Relaxed surfaces of TiCl2 (P63/mmc)

Miller indices refer to the conventional cell with roughly a = 3.3 Å, c = 12.8 Å. A slab's termination, or an adsorbate's site, needn't be the most stable one. Unless it was free, the lattice is the bulk crystal's, which may come from another functional.

A (0001) slab (16 Cl and 8 Ti atoms), relaxed in r2SCAN+D4:
24
Lattice="5.6886 0 0 0 6.5595 0 0 0 24.213" pbc="T T F"
Cl 0.95 1.647 7.35
Cl 0.95 4.927 7.35
Cl 3.794 3.273 7.35
Cl 3.794 6.552 7.35
Ti 1.899 0.01 8.93
Ti 4.743 1.63 8.93
Ti 1.899 3.29 8.93
Ti 4.743 4.909 8.93
Cl 0.95 1.647 10.51
Cl 3.794 3.273 10.51
Cl 0.95 4.927 10.51
Cl 3.794 6.553 10.51
Cl 1.895 0.007 13.703
Cl 4.739 1.633 13.703
Cl 1.895 3.287 13.703
Cl 4.739 4.913 13.703
Ti 0.946 1.65 15.283
Ti 3.79 3.27 15.283
Ti 0.946 4.93 15.283
Ti 3.79 6.549 15.283
Cl 1.895 0.007 16.863
Cl 4.739 1.633 16.863
Cl 1.895 3.287 16.863
Cl 4.739 4.913 16.863
